Relaxed crystal structures

PrPd2Ga3 (P6/mmm), relaxed in PBEsol:
{"group": "P6/mmm", "cell": {"a": 5.379, "c": 4.23}, "sites": [["Pr", "1a", 0, 0, 0], ["Pd", "2c", "1/3", "2/3", 0], ["Ga", "3g", 0.5, 0, 0.5]]}

Pr2Co2SnC (Immm), relaxed in r2SCAN:
{"group": "Immm", "cell": {"a": 4.316, "b": 6.178, "c": 8.931}, "sites": [["Pr", "4i", 0, 0, 0.3096], ["Co", "4g", 0, 0.2178, 0], ["Sn", "2b", 0, 0.5, 0.5], ["C", "2d", 0.5, 0, 0.5]]}
